Relaxed structures from a DFT study of an O vacancy near the interface of nitrided SiO2 on the polar faces of 4H-SiC

They can include metastable forms and reference structures, such as a clean host or a free molecule. Learned potentials proposed many of the starting structures, and made any amorphous part.

A periodic cell (C166H6N26O123Si244, charge +2), relaxed in HSE06:
565
Lattice="10.6704 11.089 0 -11.524 11.089 0 -0.4669 -0.38 26.8402" pbc="T T T"
C -3.535 11.797 0.559
C 7.564 11.785 0.571
C 3.299 7.3 0.711
C 0.216 7.947 0.695
C -9.492 13.158 0.732
C 1.611 13.156 0.722
C 2.864 18.388 0.702
C -0.226 19.043 0.695
C -0.969 2.945 0.824
C -4.756 6.523 0.763
C -1.392 14.04 0.807
C -5.186 17.619 0.774
C 1.214 5.064 0.882
N -2.719 8.791 0.909
N 8.375 8.79 0.915
N -5.689 9.57 0.891
N 5.409 9.568 0.897
N -0.548 10.976 0.912
N 10.545 10.975 0.923
N -6.516 12.471 0.948
N 4.585 12.47 0.946
C 0.785 16.156 0.873
N -1.846 5.83 1.031
N -8.646 10.254 0.962
N 2.455 10.254 0.959
N -4.426 14.703 0.99
N 6.672 14.7 0.993
N -7.328 15.378 0.996
N 3.77 15.379 0.99
N -2.278 16.922 1.03
Si -6.068 7.86 1.306
Si 5.03 7.861 1.325
Si -1.047 9.292 1.31
Si -3.991 10.011 1.276
Si 7.105 10.005 1.292
Si -1.791 12.23 1.321
Si 9.309 12.226 1.339
Si 1.566 19.644 1.348
Si -1.477 20.382 1.324
Si 0.767 3.339 1.449
Si 2.948 5.521 1.444
Si -3.048 7.083 1.425
Si 1.997 8.555 1.352
Si -6.956 10.763 1.387
Si 4.142 10.762 1.39
Si -9.944 11.417 1.382
Si 1.154 11.418 1.376
Si -4.841 12.997 1.372
Si 6.256 12.997 1.377
Si -7.76 13.683 1.389
Si 3.338 13.684 1.385
Si 0.341 14.429 1.438
Si 2.519 16.612 1.439
Si -3.477 18.171 1.434
Si -2.322 4.144 1.46
Si -0.158 6.255 1.49
Si -2.748 15.232 1.452
Si -5.679 15.872 1.456
Si 5.418 15.872 1.454
Si -0.589 17.345 1.485
C -6.103 7.777 3.214
C 4.996 7.779 3.227
C 1.997 8.501 3.244
C -0.967 9.242 3.22
C -3.966 10.034 3.199
C 7.13 10.032 3.21
C -1.837 12.228 3.223
C 9.258 12.226 3.234
C 1.566 19.589 3.241
C -1.397 20.332 3.23
C 0.748 3.338 3.31
C -2.265 4.092 3.321
C 2.884 5.57 3.309
C -0.117 6.292 3.336
C -3.117 7.062 3.295
C -6.954 10.737 3.268
C 4.144 10.737 3.271
C -9.944 11.472 3.267
C 1.155 11.473 3.262
C -4.811 12.95 3.258
C 6.287 12.948 3.261
C -7.809 13.685 3.278
C 3.289 13.685 3.275
C 0.322 14.427 3.302
C -2.691 15.181 3.315
C -5.666 15.923 3.318
C 5.431 15.922 3.316
C 2.456 16.658 3.305
C -0.546 17.381 3.333
C -3.544 18.15 3.302
Si 0.303 1.609 3.901
Si 2.456 3.834 3.927
Si -0.548 4.566 3.938
Si -3.54 5.334 3.937
Si 4.584 6.067 3.923
Si 1.593 6.792 3.923
Si -1.406 7.544 3.918
Si -4.398 8.303 3.873
Si 6.701 8.301 3.884
Si -7.387 9.009 3.877
Si 3.711 9.011 3.884
Si 0.725 9.743 3.884
Si -2.256 10.491 3.854
Si 8.84 10.49 3.865
Si -5.246 11.233 3.891
Si 5.851 11.233 3.898
Si -8.235 11.962 3.907
Si 2.862 11.963 3.906
Si -0.125 12.698 3.894
Si -3.114 13.445 3.901
Si 7.982 13.446 3.907
Si -6.095 14.183 3.912
Si 5.002 14.184 3.912
Si 2.029 14.923 3.923
Si -0.974 15.653 3.934
Si -3.965 16.421 3.938
Si 4.157 17.156 3.917
Si 1.165 17.879 3.92
Si -1.833 18.631 3.922
Si 0.297 20.831 3.887
C 0.302 1.61 5.789
C 2.449 3.838 5.808
C -0.547 4.572 5.814
C -3.54 5.328 5.814
C 4.582 6.066 5.807
C 1.59 6.794 5.81
C -1.408 7.54 5.802
C -4.402 8.285 5.779
C 6.696 8.285 5.787
C -7.386 9.005 5.782
C 3.712 9.007 5.788
C 0.729 9.739 5.781
C -2.259 10.482 5.76
C 8.837 10.482 5.768
C -5.247 11.229 5.79
C 5.85 11.229 5.795
C -8.233 11.965 5.797
C 2.865 11.965 5.798
C -0.124 12.699 5.785
C -3.11 13.441 5.792
C 7.986 13.442 5.796
C -6.09 14.185 5.798
C 5.007 14.185 5.799
C 2.022 14.926 5.806
C -0.973 15.66 5.811
C -3.965 16.415 5.816
C 4.154 17.154 5.802
C 1.162 17.881 5.808
C -1.835 18.628 5.806
C 0.301 20.826 5.782
Si 0.738 3.338 6.414
Si -2.263 4.087 6.412
Si 2.878 5.566 6.423
Si -0.126 6.308 6.415
Si -3.118 7.053 6.422
Si -6.102 7.786 6.422
Si 4.995 7.786 6.428
Si 2.009 8.516 6.43
Si -0.977 9.261 6.415
Si -3.966 10 6.408
Si 7.13 10 6.416
Si -6.955 10.73 6.416
Si 4.142 10.731 6.421
Si -9.941 11.46 6.403
Si 1.156 11.461 6.403
Si -1.831 12.2 6.396
Si 9.265 12.2 6.4
Si -4.815 12.95 6.419
Si 6.281 12.951 6.423
Si -7.794 13.691 6.416
Si 3.303 13.692 6.416
Si 0.311 14.426 6.413
Si -2.689 15.174 6.411
Si -5.67 15.914 6.429
Si 5.426 15.915 6.427
Si 2.451 16.654 6.42
Si -0.553 17.394 6.417
Si -3.544 18.14 6.428
Si 1.582 19.603 6.427
Si -1.405 20.348 6.418
C -1.406 1.104 8.279
C 0.739 3.339 8.296
C -2.268 4.092 8.284
C -5.249 4.823 8.315
C 2.881 5.564 8.302
C -0.129 6.311 8.292
C -3.115 7.047 8.315
C -6.104 7.777 8.314
C 4.994 7.778 8.321
C -9.091 8.51 8.326
C 2.009 8.512 8.329
C -0.975 9.261 8.309
C -3.968 9.994 8.302
C 7.128 9.995 8.31
C -6.957 10.726 8.313
C 4.142 10.727 8.319
C -9.939 11.453 8.282
C 1.16 11.454 8.284
C -1.831 12.193 8.275
C -4.816 12.951 8.308
C 6.281 12.952 8.313
C -7.789 13.693 8.294
C 3.309 13.694 8.296
C 0.312 14.426 8.296
C -2.695 15.178 8.284
C -5.675 15.911 8.317
C 2.453 16.652 8.3
C -0.559 17.398 8.294
C -3.541 18.134 8.321
C -1.404 20.349 8.312
Si -1.002 2.839 8.862
Si -3.965 3.595 8.934
Si 1.167 5.098 8.892
Si -1.826 5.809 8.929
Si -4.823 6.548 8.944
Si -2.682 8.773 8.937
Si -5.675 9.494 8.944
Si -11.638 10.983 8.933
Si -0.541 10.984 8.934
Si -3.534 11.717 8.929
Si 7.561 11.719 8.934
Si -6.525 12.453 8.935
Si 4.571 12.456 8.94
Si -9.487 13.166 8.884
Si 1.611 13.168 8.887
Si -1.429 13.926 8.865
Si -4.391 14.68 8.934
Si -7.378 15.416 8.95
Si 0.739 16.185 8.892
Si -2.254 16.892 8.934
Si -5.25 17.635 8.948
Si -3.11 19.861 8.942
Si -7.808 7.279 8.958
Si 3.29 7.279 8.962
Si 0.295 8.023 8.953
Si 5.423 9.495 8.952
Si -8.666 10.234 8.953
Si 2.432 10.236 8.958
Si 3.719 15.417 8.95
Si -0.134 19.11 8.954
C -1.009 2.837 10.712
C -9.479 13.152 10.744
C 1.622 13.155 10.75
C -1.436 13.922 10.715
C -3.957 3.598 10.83
C 1.171 5.109 10.756
C -1.819 5.807 10.83
C -4.819 6.544 10.842
C -2.678 8.778 10.831
C -5.681 9.48 10.844
C -11.632 10.989 10.839
C -0.532 10.991 10.841
C -3.531 11.718 10.825
C 7.563 11.722 10.833
C -6.53 12.45 10.83
C 4.566 12.453 10.838
C -4.384 14.682 10.829
C 0.741 16.197 10.756
C -2.252 16.886 10.838
C -5.247 17.631 10.846
C -3.108 19.867 10.839
C -7.817 7.269 10.868
C 3.283 7.269 10.873
C 0.285 8.018 10.865
C 5.417 9.482 10.857
C -8.675 10.225 10.865
C 2.426 10.228 10.873
C -7.376 15.414 10.86
C 3.722 15.417 10.862
C -0.148 19.105 10.866
Si 0.736 3.334 11.137
Si 0.307 14.422 11.142
Si -1.384 1.144 11.423
Si -2.227 4.072 11.419
Si -3.103 7.049 11.431
Si -3.975 9.997 11.444
Si -1.814 12.231 11.432
Si -4.821 12.954 11.428
Si 6.273 12.962 11.429
Si -2.657 15.147 11.434
Si -3.532 18.134 11.435
Si -5.23 4.823 11.477
Si 2.851 5.538 11.496
Si -0.115 6.279 11.488
Si -6.11 7.75 11.492
Si 4.989 7.748 11.498
Si -9.113 8.494 11.487
Si 1.988 8.494 11.491
Si -0.977 9.28 11.472
Si 7.123 10 11.454
Si -6.957 10.721 11.453
Si 4.141 10.725 11.463
Si -9.934 11.481 11.496
Si 1.165 11.484 11.5
Si -7.821 13.682 11.451
Si 3.278 13.689 11.461
Si -5.657 15.905 11.474
Si 2.42 16.629 11.493
Si -0.549 17.363 11.488
Si -1.405 20.369 11.475
C 0.739 3.329 12.862
C 0.309 14.416 12.867
C -1.367 1.175 13.325
C -2.186 4.066 13.332
C -3.094 7.06 13.3
C -3.984 10.003 13.33
C -6.963 10.702 13.343
C -1.796 12.256 13.334
C -4.838 12.958 13.296
C 6.258 12.973 13.305
C -3.525 18.145 13.304
C -5.188 4.831 13.398
C 2.835 5.497 13.449
C -6.128 7.717 13.419
C 4.973 7.716 13.43
C -9.135 8.482 13.38
C 1.972 8.484 13.384
C -0.982 9.309 13.385
C 7.115 10.011 13.351
C 4.138 10.709 13.363
C -7.842 13.687 13.358
C 3.262 13.7 13.376
C -2.621 15.129 13.356
C -5.616 15.905 13.392
C 2.399 16.589 13.439
C -0.561 17.339 13.449
C -1.415 20.402 13.396
C -0.121 6.253 13.451
C -9.938 11.501 13.489
C 1.166 11.507 13.494
Si 0.362 1.841 13.882
Si -2.682 2.381 13.867
Si 2.215 3.729 13.879
Si -0.368 4.384 13.884
Si -3.428 5.336 13.916
Si -7.414 8.977 13.926
Si 3.686 8.977 13.939
Si -2.293 10.549 13.934
Si 8.809 10.563 13.938
Si -5.269 11.236 13.926
Si 5.829 11.249 13.931
Si -0.071 12.928 13.889
Si -3.121 13.434 13.923
Si 1.781 14.824 13.885
Si -0.804 15.465 13.89
Si -3.858 16.41 13.911
Si -1.417 7.582 13.956
Si -4.396 8.264 13.963
Si 6.703 8.261 13.969
Si -8.194 11.965 13.993
Si 2.905 11.978 14.005
Si -6.107 14.189 13.955
Si 4.994 14.217 13.982
Si -1.85 18.67 13.956
Si 4.57 5.95 14.066
Si -6.541 5.961 14.061
Si 1.575 6.732 14.091
Si -10.381 9.744 14.069
Si 0.717 9.747 14.062
Si 1.135 17.818 14.08
C 0.733 3.297 15.175
C 0.302 14.388 15.182
H -4.377 8.262 15.444
O -2.697 2.257 15.516
O -3.127 5.452 15.534
H 6.722 8.263 15.452
O -3.56 16.543 15.527
O -7.617 8.937 15.552
O 3.488 8.939 15.57
O -2.544 10.72 15.572
O 8.559 10.79 15.597
O -7.9 12.021 15.623
O 3.217 12.052 15.636
O -3.153 13.255 15.565
O 4.626 5.658 15.722
N -1.59 7.777 15.677
N -5.23 11.464 15.673
N 5.885 11.512 15.698
N -6.171 14.13 15.708
O 4.143 16.761 15.711
N -2.032 18.877 15.683
N 0.731 9.44 15.815
N 4.953 14.187 15.753
N 0.301 20.522 15.831
N 1.644 6.806 15.886
N 1.187 17.887 15.865
Si 7.495 11.919 16.095
Si -3.612 11.812 16.179
H 0.721 3.271 16.263
Si -8.968 8.434 16.284
Si 2.117 8.457 16.29
Si -6.476 12.505 16.269
Si 4.623 12.563 16.287
H 0.283 14.359 16.27
Si -2.109 6.324 16.434
Si -2.543 17.414 16.421
O -0.736 5.453 16.723
Si -0.626 8.79 16.691
Si -6.491 15.493 16.687
Si 4.605 15.576 16.734
O -1.185 16.546 16.738
Si -1.042 19.855 16.703
Si 0.606 6.274 17.184
Si 0.181 17.349 17.183
O -4.933 5.112 17.729
O 0.046 7.711 17.723
O 7.479 12.213 17.706
O -5.263 15.959 17.675
O -3.381 17.844 17.732
O -0.409 18.772 17.741
O -2.868 6.747 17.772
O -8.513 8.409 17.814
O 2.579 8.519 17.84
O -1.319 9.709 17.831
O -3.632 11.89 17.761
O -7.597 15.016 17.814
O -6.612 12.594 17.891
O 4.507 12.581 17.916
O 3.527 15.002 17.854
O -1.77 20.758 17.874
Si -4.584 17.133 18.498
O 1.142 5.676 18.626
Si -4.181 6.267 18.564
O 0.753 16.744 18.601
Si -7.505 13.673 18.732
O 0.306 0.65 18.826
O 5.734 7.174 18.766
O -5.117 7.558 18.815
O -0.032 11.711 18.8
Si 3.64 13.676 18.78
O -8.988 13.063 18.931
O 2.177 13.085 19.092
Si -1.044 10.499 19.206
Si 7.86 12.265 19.186
Si -1.439 21.537 19.229
O -4.991 10.22 19.35
Si -3.89 11.41 19.267
Si -8.619 8.822 19.35
Si 2.347 8.862 19.373
O -9.046 10.385 19.376
O 2.184 10.446 19.535
Si -9.754 11.821 19.555
Si 1.339 11.847 19.646
O 8.628 11.04 19.732
Si 5.293 8.189 19.85
Si -5.545 8.757 19.812
O -2.456 10.921 19.791
O -3.579 5.665 19.944
O -4.017 16.781 19.946
Si 0.662 6.377 20.042
O -7.147 8.75 19.985
Si 0.287 17.436 20.028
O -0.961 6.306 20.148
O 1.344 7.859 20.105
O 3.818 8.555 20.093
O -4.19 12.738 20.128
O 7.471 13.436 20.103
O -1.352 17.219 20.119
O 0.989 18.921 20.085
O -6.917 13.918 20.207
O 4.379 13.885 20.203
O -0.347 9.835 20.549
O -0.853 20.936 20.625
O 6.351 8.901 20.729
O -2.541 14.807 20.726
Si -2.63 16.428 20.737
Si -2.277 5.742 20.897
O -10.07 11.968 21.145
O 0.941 11.99 21.215
O -4.936 8.398 21.26
Si -3.614 13.714 21.29
O 1.194 5.668 21.396
O 0.794 16.75 21.404
O -2.031 4.218 21.453
Si -3.039 2.996 21.646
Si -6.391 13.753 21.727
Si 4.753 13.713 21.762
O -4.946 14.49 21.823
Si -10.842 10.723 21.86
Si 0.185 10.682 21.85
O 6.139 14.526 22.021
O 7.814 10.441 22.135
O 5.142 12.173 22.122
O -2.604 6.648 22.171
O -3.539 10.394 22.153
O -6.108 12.227 22.183
O -2.891 16.894 22.246
Si 6.741 9.282 22.303
O -2.906 12.881 22.479
O -2.434 1.867 22.6
Si -4.575 9.24 22.578
O 3.561 14.152 22.726
O -7.509 14.298 22.742
O -0.48 0.186 22.811
O -9.811 9.939 22.813
O 1.263 9.922 22.789
O -1.039 11.085 22.789
O 7.327 7.963 22.915
Si 1.282 5.785 23.009
Si -2.594 11.381 23.005
Si 0.888 16.882 23.012
O 5.447 9.8 23.082
Si 8.636 11.457 23.084
O -5.884 9.885 23.239
Si -3.764 17.579 23.394
O 1.846 4.385 23.539
O 2.311 6.942 23.459
Si 4.934 11.292 23.476
O 1.461 15.477 23.529
O 1.908 18.045 23.458
Si -3.387 6.801 23.565
Si -6.278 11.403 23.564
O -4.632 5.771 23.68
O -0.12 6.093 23.733
O -3.911 8.304 23.68
O -5.107 16.746 23.699
O 3.37 11.249 23.757
O -0.502 17.198 23.755
O -7.836 11.396 23.9
Si 3.196 3.683 24.047
Si 2.797 14.749 24.023
Si 2.069 10.374 24.129
Si -9.052 10.394 24.19
O 4.595 7.316 24.595
O -2.946 11.086 24.567
O 8.236 11.064 24.602
O -6.508 7.316 24.662
O 3.849 15.755 24.716
O -2.864 17.771 24.7
O 4.201 4.694 24.809
Si -5.77 5.883 24.822
Si 5.299 5.871 24.843
O -2.423 6.622 24.815
Si -8.095 7.548 24.797
Si 3.004 7.538 24.786
O 5.766 11.864 24.751
O -5.393 11.996 24.798
O -8.495 9.09 24.929
O 2.601 9.079 24.908
Si -0.968 6.058 25.116
O -10.033 11.24 25.142
O 1.144 11.277 25.081
O -8.882 13.643 25.062
O 2.264 13.641 25.066
Si -1.419 17.178 25.092
O -0.049 2.194 25.231
O -0.443 13.324 25.224
O -3.228 13.444 25.347
O -2.814 2.328 25.363
O -1.174 4.48 25.47
Si -3.927 11.962 25.53
O -1.632 15.603 25.457
Si 7.198 11.917 25.553
Si 1.426 1.676 25.701
Si 1.026 12.779 25.686
Si -1.786 14.029 25.832
Si -1.368 2.919 25.855
O 2.594 6.739 26.136
O -0.258 7.125 26.142
O 2.126 17.824 26.132
O -0.748 18.249 26.137
O -4.982 5.892 26.22
O -5.416 17.026 26.224
H 0.786 4.687 26.632
H 0.353 15.788 26.623
